Relaxed structures: Pm-3m KZnF3(100) on C2/c Li3TaO4(001)

2 cells of KZnF3(100) on 1 of Li3TaO4(001), with [01-1] along [1-10]; the film is strained by +4.8% and +4.5% in the plane and −2.8% along its normal. The learned potential PET-MAD placed the film on the substrate, for up to three pairs of terminations. DFT then relaxed up to 6 Å on each side of the interface, with the rest of the substrate held and the rest of the film rigid, and the same atoms of each slab alone.

The interface (30 F, 10 K, 30 Li, 40 O, 10 Ta and 10 Zn atoms), relaxed in r2SCAN+rVV10:
130
Lattice="5.9714 0 0 -0.0198 5.9714 0 0 0 51.84" pbc="T T F"
O 3.631 5.465 6.621
O 0.967 1.978 6.696
Li 5.227 0.831 6.827
Li 2.076 3.593 6.916
Li 5.08 4.143 6.927
Ta 2.146 0.547 7.117
O 3.642 2.212 7.137
O 0.797 5.197 7.06
Li 0.748 2.277 8.949
O 2.333 0.769 9
Ta 3.948 2.307 9.033
O 5.16 3.726 8.996
O 5.179 0.869 9.117
Li 0.451 5.229 9.071
O 2.318 3.642 9.165
Li 3.829 5.284 9.243
O 3.622 2.334 11.029
Li 2.15 0.758 11.069
Li 5.468 0.767 11.121
Ta 2.029 3.725 11.126
O 0.794 5.15 11.073
O 0.797 2.309 11.191
Li 5.204 3.742 11.239
O 3.643 5.137 11.229
O 5.162 0.693 13.134
Li 3.721 2.259 13.086
O 2.324 3.819 13.091
O 2.313 0.696 13.237
Li 0.752 1.988 13.182
Ta 3.718 5.433 13.19
O 5.136 3.837 13.28
Li 0.727 5.316 13.27
Li 2.231 1.005 15.248
O 0.669 2.297 15.193
Ta 5.217 3.532 15.24
Li 2.236 3.648 15.16
O 3.798 5.127 15.15
Li 5.233 0.734 15.344
O 3.792 2.3 15.297
O 0.639 5.145 15.339
O 2.183 0.684 17.249
O 5.298 3.829 17.206
Li 3.733 5.22 17.202
Li 3.472 2.25 17.297
Ta 0.935 5.227 17.305
O 5.327 0.669 17.395
Li 0.829 2.236 17.385
O 2.175 3.807 17.352
O 3.781 2.169 19.309
Li 5.127 3.74 19.276
O 0.63 5.307 19.266
Ta 5.021 0.749 19.356
Li 2.484 3.726 19.363
O 3.774 5.292 19.412
Li 2.223 0.756 19.459
O 0.658 2.147 19.455
O 5.315 0.828 21.32
Li 0.72 5.24 21.31
Ta 0.742 2.442 21.419
O 2.159 3.679 21.369
Li 3.713 4.989 21.422
O 2.157 0.857 21.517
Li 3.718 2.328 21.481
O 5.29 3.677 21.468
Li 5.213 0.655 23.389
O 0.824 2.14 23.379
O 3.625 5.299 23.417
Ta 2.2 0.537 23.498
Li 5.193 4.008 23.468
O 3.672 2.182 23.57
Li 2.177 3.733 23.55
O 0.778 5.271 23.55
O 2.326 0.864 25.408
O 5.155 3.683 25.444
Ta 3.859 2.36 25.468
Li 0.541 5.111 25.604
O 5.109 0.865 25.729
Li 0.789 2.239 25.663
O 2.358 3.621 25.712
Li 3.711 5.267 25.723
F 3.727 2.246 27.609
Zn 2.143 3.808 27.639
F 0.708 5.211 27.631
Zn 5.302 0.683 27.655
F 0.742 2.243 27.702
F 3.706 5.236 27.708
K 2.256 0.768 29.547
F 5.205 0.772 29.584
F 2.243 3.723 29.576
K 5.187 3.724 29.554
Zn 5.223 0.751 31.535
F 0.738 2.246 31.532
F 3.724 2.246 31.533
Zn 2.223 3.739 31.532
F 0.728 5.231 31.515
F 3.714 5.231 31.531
K 2.236 0.753 33.483
F 5.221 0.753 33.483
F 2.226 3.739 33.483
K 5.212 3.739 33.483
Zn 5.221 0.753 35.443
F 0.738 2.246 35.443
F 3.724 2.246 35.443
Zn 2.226 3.739 35.443
F 0.728 5.231 35.443
F 3.714 5.231 35.443
K 2.236 0.753 37.403
F 5.221 0.753 37.403
F 2.226 3.739 37.403
K 5.212 3.739 37.403
Zn 5.221 0.753 39.364
F 0.738 2.246 39.364
F 3.724 2.246 39.364
Zn 2.226 3.739 39.364
F 0.728 5.231 39.364
F 3.714 5.231 39.364
K 2.234 0.751 41.265
F 5.222 0.753 41.32
F 2.226 3.739 41.32
K 5.21 3.736 41.265
F 0.74 2.245 43.23
F 3.723 2.248 43.23
F 0.728 5.234 43.23
F 3.715 5.231 43.23
Zn 5.219 0.751 43.294
Zn 2.224 3.737 43.294
K 2.239 0.754 44.983
K 5.215 3.74 44.983
F 5.218 0.755 45.221
F 2.223 3.741 45.221

The strained slab of Pm-3m KZnF3(100) alone (30 F, 10 K and 10 Zn atoms), relaxed in r2SCAN+rVV10:
50
Lattice="5.9714 0 0 -0.0198 5.9714 0 0 0 30.72" pbc="T T F"
F 0.598 2.102 6.522
F 3.564 2.404 6.534
F 0.865 5.094 6.522
F 3.862 5.377 6.526
Zn 5.261 0.716 6.604
Zn 2.212 3.735 6.604
K 2.252 0.756 8.486
K 5.203 3.726 8.486
F 5.23 0.751 8.559
F 2.207 3.752 8.56
Zn 5.224 0.75 10.512
F 0.739 2.245 10.5
F 3.723 2.245 10.491
Zn 2.223 3.739 10.512
F 0.726 5.232 10.504
F 3.714 5.23 10.496
K 2.236 0.752 12.46
F 5.221 0.752 12.46
F 2.226 3.738 12.46
K 5.212 3.738 12.46
Zn 5.221 0.752 14.421
F 0.738 2.245 14.421
F 3.724 2.245 14.421
Zn 2.226 3.738 14.421
F 0.728 5.231 14.421
F 3.714 5.231 14.421
K 2.236 0.752 16.381
F 5.221 0.752 16.381
F 2.226 3.738 16.381
K 5.212 3.738 16.381
Zn 5.221 0.752 18.341
F 0.738 2.245 18.341
F 3.724 2.245 18.341
Zn 2.226 3.738 18.341
F 0.728 5.231 18.341
F 3.714 5.231 18.341
K 2.234 0.75 20.242
K 5.21 3.736 20.242
F 5.222 0.752 20.298
F 2.226 3.738 20.298
F 0.74 2.244 22.207
F 3.723 2.247 22.208
F 0.728 5.233 22.208
F 3.716 5.23 22.207
Zn 5.219 0.75 22.272
Zn 2.224 3.736 22.272
K 2.239 0.754 23.961
K 5.215 3.739 23.961
F 5.218 0.754 24.199
F 2.223 3.74 24.199

The interface (30 F, 10 K, 30 Li, 40 O, 10 Ta and 10 Zn atoms), relaxed in r2SCAN+rVV10:
130
Lattice="5.9714 0 0 -0.0198 5.9714 0 0 0 51.84" pbc="T T F"
O 5.022 3.635 6.636
O 2.512 0.967 6.68
Li 0.892 2.075 6.84
Li 0.328 5.115 6.917
Li 3.65 5.215 6.887
O 5.27 0.812 7.045
Ta 3.943 2.138 7.109
O 2.321 3.66 7.123
Li 2.145 0.743 8.961
O 3.717 2.321 8.991
Ta 2.016 3.764 9.02
O 0.756 5.145 8.979
Li 5.519 0.715 9.061
O 0.841 2.291 9.115
Li 5.196 3.753 9.205
O 3.627 5.139 9.151
O 2.339 3.819 11.017
O 5.167 0.674 11.058
Li 0.757 1.998 11.104
Li 3.7 2.259 11.057
Ta 3.711 5.429 11.114
O 2.316 0.697 11.173
O 5.144 3.833 11.213
Li 0.726 5.319 11.222
O 0.669 2.297 13.12
Li 2.236 3.648 13.087
O 3.798 5.127 13.077
Li 2.231 1.005 13.175
O 3.792 2.3 13.223
Ta 5.217 3.532 13.167
Li 5.233 0.734 13.27
O 0.639 5.145 13.266
O 5.298 3.829 15.133
Li 3.733 5.22 15.129
O 2.183 0.684 15.176
Li 3.472 2.25 15.224
Ta 0.935 5.227 15.232
O 5.327 0.669 15.322
Li 0.829 2.236 15.312
O 2.175 3.807 15.279
O 3.781 2.169 17.235
Li 5.127 3.74 17.202
O 0.63 5.307 17.193
Ta 5.021 0.749 17.282
Li 2.484 3.726 17.29
O 3.774 5.292 17.339
Li 2.223 0.756 17.386
O 0.658 2.147 17.381
O 5.318 0.831 19.248
Li 0.723 5.242 19.244
Ta 0.74 2.444 19.347
O 2.164 3.676 19.291
Li 3.725 4.971 19.34
O 2.158 0.849 19.437
Li 3.72 2.328 19.427
O 5.287 3.679 19.394
Li 5.229 0.656 21.291
O 0.813 2.141 21.305
Ta 2.239 0.549 21.399
Li 5.196 3.968 21.404
O 3.641 5.283 21.354
O 3.625 2.16 21.5
Li 2.239 3.716 21.47
O 0.794 5.291 21.453
O 2.322 0.852 23.359
Li 0.755 2.205 23.381
O 5.137 3.662 23.398
Li 0.471 5.229 23.45
O 5.181 0.808 23.534
Ta 3.941 2.21 23.484
Li 3.834 5.225 23.509
O 2.283 3.674 23.551
O 3.604 2.334 25.391
Ta 2.09 3.851 25.445
O 0.778 5.16 25.424
Li 5.412 0.623 25.587
Li 2.238 0.796 25.648
O 0.837 2.357 25.712
Li 5.163 3.74 25.718
O 3.588 5.109 25.697
F 5.24 0.729 27.616
Zn 0.666 2.168 27.639
F 2.22 3.74 27.591
Zn 3.776 5.313 27.626
F 2.238 0.755 27.685
F 5.199 3.732 27.695
K 3.702 2.268 29.53
K 0.742 5.209 29.54
F 0.756 2.266 29.568
F 3.688 5.215 29.563
F 2.231 0.752 31.517
F 5.217 0.754 31.498
Zn 0.733 2.244 31.52
F 2.223 3.738 31.52
F 5.209 3.74 31.515
Zn 3.711 5.233 31.517
F 0.735 2.247 33.468
K 3.72 2.247 33.468
K 0.725 5.233 33.468
F 3.71 5.233 33.468
F 2.232 0.754 35.428
F 5.218 0.754 35.428
Zn 0.735 2.247 35.428
F 2.223 3.74 35.428
F 5.208 3.74 35.428
Zn 3.71 5.233 35.428
F 0.735 2.247 37.388
K 3.72 2.247 37.388
K 0.725 5.233 37.388
F 3.71 5.233 37.388
F 2.232 0.754 39.349
F 5.218 0.754 39.349
Zn 0.735 2.247 39.349
F 2.223 3.74 39.349
F 5.208 3.74 39.349
Zn 3.71 5.233 39.349
K 3.719 2.245 41.25
K 0.723 5.231 41.25
F 0.735 2.248 41.305
F 3.711 5.233 41.305
F 2.232 0.757 43.215
F 5.22 0.754 43.215
F 2.224 3.739 43.215
F 5.208 3.742 43.215
Zn 0.733 2.245 43.279
Zn 3.708 5.231 43.279
K 3.724 2.249 44.968
K 0.728 5.234 44.968
F 0.732 2.249 45.206
F 3.708 5.235 45.206

The interface (30 F, 10 K, 30 Li, 40 O, 10 Ta and 10 Zn atoms), relaxed in r2SCAN+rVV10:
130
Lattice="5.9714 0 0 -0.0198 5.9714 0 0 0 51.84" pbc="T T F"
O 3.631 5.465 6.526
O 0.967 1.978 6.601
Li 5.227 0.831 6.732
Li 2.076 3.593 6.821
Li 5.08 4.143 6.831
Ta 2.146 0.547 7.021
O 3.642 2.212 7.041
O 0.797 5.197 6.965
O 2.333 0.769 8.905
Li 0.748 2.277 8.854
Ta 3.948 2.307 8.938
O 5.16 3.726 8.9
O 5.179 0.869 9.022
Li 0.451 5.229 8.975
O 2.318 3.642 9.069
Li 3.829 5.284 9.148
O 3.622 2.334 10.934
Li 2.15 0.758 10.974
Li 5.468 0.767 11.025
Ta 2.029 3.725 11.03
O 0.794 5.15 10.978
O 0.797 2.309 11.095
Li 5.204 3.742 11.144
O 3.643 5.137 11.134
O 5.162 0.693 13.038
Li 3.721 2.259 12.991
O 2.324 3.819 12.996
O 2.313 0.696 13.142
Li 0.752 1.988 13.087
Ta 3.718 5.433 13.095
O 5.136 3.837 13.184
Li 0.727 5.316 13.175
O 0.669 2.297 15.098
Ta 5.217 3.532 15.145
Li 2.236 3.648 15.065
O 3.798 5.127 15.055
Li 5.233 0.734 15.248
Li 2.231 1.005 15.153
O 3.792 2.3 15.201
O 0.639 5.145 15.244
O 5.298 3.829 17.111
Li 3.733 5.22 17.107
O 2.183 0.684 17.154
Li 3.472 2.25 17.202
Ta 0.935 5.227 17.21
O 5.327 0.669 17.3
Li 0.829 2.236 17.29
O 2.175 3.807 17.257
O 3.781 2.169 19.213
Li 5.127 3.74 19.18
O 0.63 5.307 19.171
Ta 5.021 0.749 19.26
Li 2.484 3.726 19.268
O 3.774 5.292 19.317
Li 2.223 0.756 19.364
O 0.658 2.147 19.359
O 5.314 0.834 21.224
Li 0.71 5.247 21.245
Ta 0.747 2.444 21.314
O 2.167 3.675 21.273
Li 3.721 4.99 21.336
O 2.15 0.861 21.444
Li 3.728 2.307 21.419
O 5.291 3.673 21.382
O 0.814 2.158 23.286
O 3.61 5.285 23.331
Ta 2.174 0.536 23.425
Li 5.187 0.681 23.374
Li 5.235 3.974 23.384
O 0.763 5.275 23.437
O 3.671 2.145 23.53
Li 2.277 3.724 23.462
Li 0.813 2.516 25.142
Li 3.847 5.141 25.224
O 2.226 0.848 25.354
Ta 3.833 2.297 25.467
O 5.179 3.629 25.47
O 5.002 0.77 25.648
O 2.396 3.596 25.591
Li 0.548 5.315 25.788
F 3.668 2.198 27.629
F 0.73 5.255 27.713
K 0.74 2.228 27.835
K 3.628 5.256 27.872
Zn 3.694 2.245 29.634
F 5.158 3.72 29.632
Zn 0.685 5.229 29.613
F 2.221 0.772 29.683
F 5.171 0.769 29.67
F 2.209 3.714 29.667
K 0.707 2.246 31.61
F 3.703 2.255 31.599
F 0.687 5.218 31.571
K 3.682 5.229 31.614
F 2.205 0.752 33.538
F 5.191 0.752 33.538
Zn 3.693 2.245 33.538
F 2.195 3.738 33.538
F 5.181 3.738 33.538
Zn 0.697 5.231 33.538
K 0.707 2.245 35.499
F 3.693 2.245 35.499
F 0.697 5.231 35.499
K 3.683 5.231 35.499
F 2.205 0.752 37.459
F 5.191 0.752 37.459
Zn 3.693 2.245 37.459
F 2.195 3.738 37.459
F 5.181 3.738 37.459
Zn 0.697 5.231 37.459
K 0.707 2.245 39.42
F 3.693 2.245 39.42
F 0.697 5.231 39.42
K 3.683 5.231 39.42
F 2.205 0.751 41.371
F 5.188 0.755 41.372
Zn 3.69 2.243 41.372
F 2.192 3.74 41.372
F 5.181 3.737 41.371
Zn 0.694 5.229 41.372
F 3.692 2.246 43.325
F 0.696 5.232 43.325
K 0.705 2.246 43.405
K 3.681 5.231 43.405
F 2.204 0.755 45.315
F 5.187 0.756 45.31
Zn 3.691 2.244 45.27
F 2.191 3.741 45.31
F 5.179 3.741 45.315
Zn 0.696 5.229 45.27

The strained slab of Pm-3m KZnF3(100) alone (30 F, 10 K and 10 Zn atoms), relaxed in r2SCAN+rVV10:
50
Lattice="5.9714 0 0 -0.0198 5.9714 0 0 0 30.72" pbc="T T F"
F 3.696 2.252 6.545
F 0.701 5.237 6.545
K 0.712 2.25 6.784
K 3.688 5.236 6.784
F 2.211 0.756 8.534
F 5.195 0.758 8.533
Zn 3.696 2.248 8.471
F 2.199 3.744 8.533
F 5.187 3.742 8.534
Zn 0.7 5.233 8.471
F 3.698 2.249 10.443
F 0.702 5.235 10.443
K 0.713 2.25 10.5
K 3.689 5.236 10.5
F 2.21 0.757 12.399
F 5.196 0.757 12.399
Zn 3.698 2.25 12.399
F 2.2 3.743 12.399
F 5.186 3.743 12.399
Zn 0.702 5.235 12.399
K 0.712 2.25 14.359
F 3.698 2.25 14.359
F 0.702 5.235 14.359
K 3.688 5.235 14.359
F 2.21 0.757 16.32
F 5.196 0.757 16.32
Zn 3.698 2.25 16.32
F 2.2 3.743 16.32
F 5.186 3.743 16.32
Zn 0.702 5.235 16.32
K 0.712 2.25 18.28
F 3.698 2.25 18.28
F 0.702 5.235 18.28
K 3.688 5.235 18.28
F 2.21 0.756 20.232
F 5.193 0.759 20.233
Zn 3.695 2.248 20.233
F 2.197 3.745 20.233
F 5.185 3.742 20.232
Zn 0.699 5.233 20.233
F 3.697 2.251 22.186
F 0.701 5.237 22.186
K 0.71 2.25 22.266
K 3.686 5.236 22.266
Zn 3.696 2.248 24.13
Zn 0.701 5.234 24.13
F 2.209 0.76 24.175
F 5.192 0.76 24.17
F 2.196 3.746 24.17
F 5.184 3.745 24.175
